Relaxed surfaces of Bi2Te3 (R-3m)

Miller indices refer to the conventional cell with roughly a = 4.3 Å, c = 29.8 Å. A slab's termination, or an adsorbate's site, needn't be the most stable one. Unless it was free, the lattice is the bulk crystal's, which may come from another functional.

A (0001) slab (4 Bi and 6 Te atoms), relaxed in r2SCAN+rVV10:
10
Lattice="4.3152 0 0 -2.1576 3.7371 0 0 0 31.9375" pbc="T T F"
Te 0 0 6.807
Bi 2.158 1.246 8.549
Te 0 2.491 10.628
Bi 0 0 12.696
Te 2.158 1.246 14.45
Te 0 2.491 17.487
Bi 0 0 19.241
Te 2.158 1.246 21.31
Bi 0 2.491 23.389
Te 0 0 25.131

A (0001) slab (6 Bi and 9 Te atoms), relaxed in r2SCAN+rVV10 with the first 5 atoms held:
15
Lattice="4.3152 0 0 -2.1576 3.7371 0 0 0 41.9822" pbc="T T F"
Te 0 2.491 17.275
Bi 0 0 18.986
Te 2.158 1.246 20.991
Bi 0 2.491 22.996
Te 0 0 24.708
Te 0 0 6.557
Bi 2.158 1.246 8.299
Te 0 2.491 10.378
Bi 0 0 12.449
Te 2.158 1.246 14.203
Te 2.158 1.246 27.78
Bi 0 2.491 29.533
Te 0 0 31.604
Bi 2.158 1.246 33.683
Te 0 2.491 35.426
